Relaxed structures: Fdd2 Ba3P4(110) on Fd-3m MgRh2O4(100)

1 cell of Ba3P4(110) on 2 of MgRh2O4(100), with [001] along [011]; the film is strained by +2.7% and −2.5% in the plane and +0.2% along its normal. The learned potential PET-MAD placed the film on the substrate, for up to three pairs of terminations. DFT then relaxed up to 6 Å on each side of the interface, with the rest of the substrate held and the rest of the film rigid, and the same atoms of each slab alone.

The interface (24 Ba, 22 Mg, 88 O, 32 P and 44 Rh atoms), relaxed in r2SCAN+rVV10:
210
Lattice="6.029 0 0 0 12.058 0 0 0 60.48" pbc="T T F"
O 1.213 0.339 7.055
O 1.213 6.368 7.055
O 4.456 1.802 7.722
O 4.456 7.831 7.722
Rh 2.656 1.122 7.767
Rh 2.656 7.151 7.767
Mg 5.793 0.157 8.339
Mg 5.793 6.186 8.339
Rh 1.586 2.942 9.517
Rh 4.557 2.853 9.469
O 3.095 4.239 9.459
O 0.013 4.351 9.467
Rh 4.557 8.882 9.469
Rh 1.586 8.971 9.517
O 3.095 10.268 9.459
O 0.013 10.38 9.467
O 0.091 1.558 9.673
O 3.018 1.564 9.662
O 0.091 7.587 9.673
O 3.018 7.593 9.662
Mg 2.998 5.821 10.587
Mg 2.998 11.85 10.587
O 4.663 3.058 11.539
O 4.663 9.087 11.539
O 1.377 3.05 11.555
Rh 0.003 4.541 11.587
O 1.377 9.079 11.555
Rh 0.003 10.57 11.587
O 1.392 0.005 11.729
O 4.65 0.009 11.711
Rh 0.015 1.52 11.656
O 1.392 6.034 11.729
O 4.65 6.038 11.711
Rh 0.015 7.549 11.656
Mg 3.034 3.009 12.68
Mg 3.034 9.038 12.68
O 0 1.392 13.681
O 0 4.637 13.681
O 0 7.421 13.681
O 0 10.666 13.681
Rh 1.507 0 13.762
Rh 4.522 0 13.762
O 3.015 1.392 13.844
O 3.015 4.637 13.844
Rh 1.507 6.029 13.762
Rh 4.522 6.029 13.762
O 3.015 7.421 13.844
O 3.015 10.666 13.844
Mg 0 3.015 14.828
Mg 0 9.043 14.828
O 1.623 0 15.812
O 4.407 0 15.812
O 1.623 6.029 15.812
O 4.407 6.029 15.812
Rh 3.015 1.507 15.894
Rh 3.015 4.522 15.894
Rh 3.015 7.536 15.894
Rh 3.015 10.551 15.894
O 1.623 3.015 15.975
O 4.407 3.015 15.975
O 1.623 9.043 15.975
O 4.407 9.043 15.975
Mg 0 0 16.959
Mg 0 6.029 16.959
O 3.015 1.623 17.944
O 3.015 4.407 17.944
O 3.015 7.652 17.944
O 3.015 10.436 17.944
Rh 1.507 3.015 18.025
Rh 4.522 3.015 18.025
Rh 1.507 9.043 18.025
Rh 4.522 9.043 18.025
O 0 1.623 18.107
O 0 4.407 18.107
O 0 7.652 18.107
O 0 10.436 18.107
Mg 3.015 0 19.091
Mg 3.015 6.029 19.091
O 1.392 3.015 20.075
O 4.637 3.015 20.075
O 1.392 9.043 20.075
O 4.637 9.043 20.075
O 1.392 0 20.238
O 4.637 0 20.238
Rh 0 1.507 20.157
Rh 0 4.522 20.157
O 1.392 6.029 20.238
O 4.637 6.029 20.238
Rh 0 7.536 20.157
Rh 0 10.551 20.157
Mg 3.015 3.015 21.223
Mg 3.015 9.043 21.223
O 0 1.392 22.207
O 0 4.637 22.207
O 0 7.421 22.207
O 0 10.666 22.207
Rh 1.507 0 22.288
Rh 4.522 0 22.288
Rh 1.507 6.029 22.288
Rh 4.522 6.029 22.288
O 3.015 1.392 22.37
O 3.015 4.637 22.37
O 3.015 7.421 22.37
O 3.015 10.666 22.37
Mg 0 3.015 23.354
Mg 0 9.043 23.354
O 1.623 0 24.339
O 4.407 0 24.339
O 1.623 6.029 24.339
O 4.407 6.029 24.339
Rh 3.015 1.507 24.42
Rh 3.015 4.522 24.42
Rh 3.015 7.536 24.42
Rh 3.015 10.551 24.42
O 1.623 3.015 24.502
O 4.407 3.015 24.502
O 1.623 9.043 24.502
O 4.407 9.043 24.502
Mg 6.026 12.046 25.449
Mg 6.027 6.046 25.494
O 6.016 1.675 26.426
O 3.003 1.644 26.461
Rh 1.491 3.026 26.536
Rh 4.505 3.039 26.535
O 2.994 4.421 26.477
O 3.035 7.672 26.464
O 3.049 10.442 26.474
O 6.012 4.377 26.584
O 0.04 7.705 26.559
Rh 1.536 9.049 26.558
Rh 4.559 9.037 26.559
O 0.018 10.416 26.614
Mg 2.93 0.016 27.546
Mg 3.09 6.055 27.618
Rh 0.004 1.573 28.634
O 1.38 3.024 28.598
O 4.601 3.109 28.618
O 4.772 6.095 28.58
O 4.751 9.044 28.614
O 1.475 9.104 28.644
O 1.378 0.063 28.727
Rh 0.026 4.628 28.674
Rh 0.086 10.589 28.697
O 1.455 6.02 28.759
Rh 0.093 7.503 28.775
O 4.518 12.036 28.799
Mg 3.181 9.232 29.719
Mg 2.936 3.067 29.814
P 4.973 0.575 30.24
Rh 0.914 5.9 30.739
O 3.833 1.417 30.868
Rh 0.929 11.834 30.859
O 2.716 10.687 30.967
O 3.058 7.691 31.078
O 2.188 4.138 31.262
Ba 5.86 3.198 31.695
Ba 0.9 9.002 31.765
P 4.053 7.846 32.358
P 5.586 6.313 32.564
P 0.65 0.253 33.026
Ba 3.71 11.549 33.101
Ba 2.509 5.344 33.444
P 5.439 4.698 34.523
P 4.127 2.943 34.636
P 0.717 10.76 34.582
Ba 0.96 1.953 35.583
Ba 5.39 7.891 35.551
P 5.412 11.152 36.255
P 2.45 7.174 36.762
Ba 2.395 10.446 37.417
Ba 3.905 4.34 37.525
P 2.305 1.559 38.537
P 0.951 3.338 38.502
P 3.811 7.524 38.474
Ba 5.346 0.796 39.404
Ba 0.823 6.818 39.403
P 2.309 0.026 40.276
P 3.812 6.124 40.34
P 0.95 10.31 40.3
Ba 3.902 9.304 41.282
Ba 2.394 3.2 41.386
P 2.451 6.468 42.049
P 5.465 2.37 42.524
Ba 5.409 5.642 43.179
Ba 0.89 11.594 43.287
P 0.797 2.72 44.236
P 5.319 8.813 44.299
P 3.965 10.593 44.264
Ba 3.837 2.014 45.165
Ba 2.332 8.051 45.166
P 5.324 7.281 46.038
P 0.798 1.32 46.102
P 3.964 5.507 46.062
Ba 0.887 4.5 47.044
Ba 5.409 10.455 47.148
P 5.466 1.665 47.81
P 2.45 9.624 48.286
Ba 2.385 0.806 48.959
Ba 3.894 6.84 49.027
P 3.842 9.975 49.984
P 2.312 4.045 50.117
P 0.866 5.77 50.166
Ba 5.343 3.064 50.653
Ba 0.86 9.324 51.004
P 3.932 8.56 51.831
P 0.99 0.753 51.87
P 2.285 2.58 51.936
Ba 2.501 5.844 52.792
Ba 3.839 11.689 52.808
P 2.626 8.894 53.542

The strained slab of Fdd2 Ba3P4(110) alone (24 Ba and 32 P atoms), relaxed in r2SCAN+rVV10:
56
Lattice="6.029 0 0 0 12.058 0 0 0 35.84" pbc="T T F"
P 5.631 0.007 6.688
Ba 5.588 3.016 7.397
Ba 0.873 9.279 7.365
P 5.345 6.31 8.255
P 4.07 8.155 8.305
P 0.977 0.279 8.35
Ba 3.934 11.628 9.233
Ba 2.392 5.834 9.508
P 3.941 3.145 10.034
P 5.398 4.856 10.067
P 0.875 10.996 10.239
Ba 0.92 2.042 11.168
Ba 5.468 8.102 11.209
P 5.5 11.264 11.979
P 2.522 7.262 12.387
Ba 2.467 10.534 13.041
Ba 3.977 4.428 13.15
P 1.022 3.426 14.127
P 3.883 7.612 14.098
P 2.377 1.647 14.161
Ba 5.418 0.884 15.028
Ba 0.895 6.906 15.028
P 2.381 0.114 15.901
P 1.022 10.399 15.925
P 3.885 6.212 15.964
Ba 3.974 9.392 16.907
Ba 2.466 3.288 17.011
P 2.523 6.557 17.673
P 5.537 2.458 18.149
Ba 5.481 5.73 18.803
Ba 0.962 11.682 18.912
P 0.869 2.808 19.86
P 5.391 8.901 19.923
P 4.037 10.681 19.889
Ba 3.909 2.102 20.79
Ba 2.404 8.139 20.79
P 0.87 1.408 21.726
P 4.036 5.595 21.687
P 5.396 7.369 21.663
Ba 0.959 4.588 22.669
Ba 5.481 10.543 22.773
P 5.538 1.753 23.435
P 2.522 9.713 23.911
Ba 2.457 0.894 24.584
Ba 3.966 6.928 24.652
P 3.914 10.063 25.608
P 2.384 4.133 25.742
P 0.938 5.858 25.79
Ba 5.415 3.152 26.278
Ba 0.932 9.412 26.628
P 1.062 0.841 27.495
P 4.004 8.648 27.456
P 2.357 2.668 27.561
Ba 2.573 5.932 28.417
Ba 3.911 11.777 28.433
P 2.698 8.982 29.167

The interface (24 Ba, 22 Mg, 88 O, 32 P and 44 Rh atoms), relaxed in r2SCAN+rVV10:
210
Lattice="6.029 0 0 0 12.058 0 0 0 60.48" pbc="T T F"
O 4.646 0.403 6.924
O 4.646 6.432 6.924
Rh 3.31 1.569 7.34
Rh 3.31 7.598 7.34
O 1.822 2.651 7.435
O 1.822 8.68 7.435
Mg 5.857 5.991 8.318
Mg 5.857 12.02 8.318
O 3.011 1.567 9.332
Rh 4.463 2.939 9.345
Rh 1.51 2.958 9.307
O 3.011 7.596 9.332
Rh 1.51 8.987 9.307
Rh 4.463 8.968 9.345
O 6.012 1.563 9.424
O 2.999 4.285 9.403
O 5.999 4.333 9.36
O 6.012 7.593 9.424
O 2.999 10.314 9.403
O 5.999 10.363 9.36
Mg 2.999 5.911 10.427
Mg 2.999 11.94 10.427
O 1.368 3.013 11.408
O 4.668 3.011 11.396
Rh 6.025 4.514 11.446
O 1.368 9.042 11.408
O 4.668 9.04 11.396
Rh 6.025 10.543 11.446
Rh 6.028 1.499 11.46
O 1.373 6.025 11.543
O 4.634 6.024 11.54
Rh 6.028 7.528 11.46
O 1.373 12.054 11.543
O 4.634 12.053 11.54
Mg 3.006 3.018 12.51
Mg 3.006 9.047 12.51
O 0 1.392 13.503
O 0 4.637 13.503
O 0 7.421 13.503
O 0 10.666 13.503
Rh 1.507 0 13.585
Rh 4.522 0 13.585
Rh 1.507 6.029 13.585
Rh 4.522 6.029 13.585
O 3.015 1.392 13.666
O 3.015 4.637 13.666
O 3.015 7.421 13.666
O 3.015 10.666 13.666
Mg 0 3.015 14.65
Mg 0 9.043 14.65
O 1.623 0 15.635
O 4.407 0 15.635
O 1.623 6.029 15.635
O 4.407 6.029 15.635
Rh 3.015 1.507 15.716
Rh 3.015 4.522 15.716
Rh 3.015 7.536 15.716
Rh 3.015 10.551 15.716
O 1.623 3.015 15.798
O 4.407 3.015 15.798
O 1.623 9.043 15.798
O 4.407 9.043 15.798
Mg 0 0 16.782
Mg 0 6.029 16.782
O 3.015 1.623 17.766
Rh 1.507 3.015 17.848
Rh 4.522 3.015 17.848
O 3.015 4.407 17.766
O 3.015 7.652 17.766
Rh 1.507 9.043 17.848
Rh 4.522 9.043 17.848
O 3.015 10.436 17.766
O 0 1.623 17.929
O 0 4.407 17.929
O 0 7.652 17.929
O 0 10.436 17.929
Mg 3.015 0 18.913
Mg 3.015 6.029 18.913
O 1.392 3.015 19.898
O 4.637 3.015 19.898
O 1.392 9.043 19.898
O 4.637 9.043 19.898
Rh 0 1.507 19.979
Rh 0 4.522 19.979
Rh 0 7.536 19.979
Rh 0 10.551 19.979
O 1.392 0 20.061
O 4.637 0 20.061
O 1.392 6.029 20.061
O 4.637 6.029 20.061
Mg 3.015 3.015 21.045
Mg 3.015 9.043 21.045
O 0 1.392 22.029
O 0 4.637 22.029
O 0 7.421 22.029
O 0 10.666 22.029
Rh 1.507 0 22.111
Rh 4.522 0 22.111
Rh 1.507 6.029 22.111
Rh 4.522 6.029 22.111
O 3.015 1.392 22.192
O 3.015 4.637 22.192
O 3.015 7.421 22.192
O 3.015 10.666 22.192
Mg 0 3.015 23.177
Mg 0 9.043 23.177
O 1.623 0 24.161
O 4.407 0 24.161
Rh 3.015 1.507 24.243
Rh 3.015 4.522 24.243
O 1.623 6.029 24.161
O 4.407 6.029 24.161
Rh 3.015 7.536 24.243
Rh 3.015 10.551 24.243
O 1.623 3.015 24.324
O 4.407 3.015 24.324
O 1.623 9.043 24.324
O 4.407 9.043 24.324
Mg 6.027 0.06 25.318
Mg 6.011 6.065 25.328
O 3.005 4.322 26.232
O 3.014 1.629 26.315
O 0.075 7.748 26.291
Rh 4.592 9.104 26.33
O 3.062 10.461 26.27
Rh 1.493 3.017 26.399
Rh 4.527 3.016 26.392
O 3.039 7.69 26.386
Rh 1.544 9.101 26.37
O 0.051 10.481 26.386
O 6.02 1.678 26.509
O 0.015 4.402 26.493
Mg 2.959 5.873 27.25
Mg 3.084 12.002 27.442
O 4.639 6.223 28.141
O 4.735 9.196 28.349
O 4.746 0.074 28.45
O 4.626 3.11 28.47
O 1.368 3.164 28.467
Rh 5.971 4.746 28.492
O 1.504 6.187 28.539
Rh 6.023 7.653 28.529
O 1.507 9.088 28.489
Rh 0.07 10.688 28.495
Rh 0.034 1.557 28.595
Mg 3.189 8.032 28.646
O 1.52 0.192 28.654
Mg 2.97 2.427 29.305
O 0.165 10.746 30.389
O 5.786 5.555 30.543
O 3.699 7.305 30.495
P 5.372 7.169 30.577
Rh 1.861 6.205 30.712
Rh 1.055 0.356 30.806
O 2.434 1.96 31.077
Ba 1.81 9.229 31.539
Ba 0.321 3.268 31.6
P 1.89 5.824 32.923
P 0.337 11.949 32.897
P 4.949 10.282 33.033
Ba 3.354 0.931 33.197
Ba 4.932 6.782 33.582
P 0.376 1.531 34.519
P 1.927 7.434 34.496
P 5.008 3.251 34.634
Ba 1.99 4.172 35.576
Ba 0.6 10.393 35.685
P 0.649 7.092 36.247
P 3.62 11.098 36.821
Ba 3.564 7.825 37.476
Ba 5.074 1.873 37.584
P 4.981 10.747 38.533
P 2.12 2.875 38.561
P 3.474 4.654 38.596
Ba 0.487 5.417 39.463
Ba 1.992 11.454 39.462
P 3.479 6.187 40.335
P 4.982 0.089 40.399
P 2.119 7.961 40.359
Ba 5.071 8.967 41.341
Ba 3.564 3.013 41.445
P 3.62 11.803 42.108
P 0.605 3.843 42.583
Ba 0.549 0.571 43.238
Ba 2.059 6.677 43.346
P 1.966 3.493 44.295
P 5.134 7.678 44.323
P 0.46 9.458 44.358
Ba 5.006 4.199 45.224
Ba 3.501 10.22 45.225
P 5.133 0.706 46.121
P 0.464 10.99 46.097
P 1.967 4.893 46.161
Ba 2.057 1.713 47.103
Ba 0.549 7.816 47.207
P 0.606 4.548 47.87
P 3.62 8.646 48.345
Ba 3.555 5.407 49.018
Ba 5.064 11.431 49.086
P 5.011 8.296 50.043
P 2.036 0.444 50.225
P 3.481 2.168 50.176
Ba 0.483 3.149 50.712
Ba 2.029 8.947 51.063
P 2.159 5.46 51.929
P 5.102 9.711 51.89
P 3.455 3.633 51.995
Ba 3.671 0.369 52.851
Ba 5.009 6.582 52.867
P 3.795 9.377 53.601
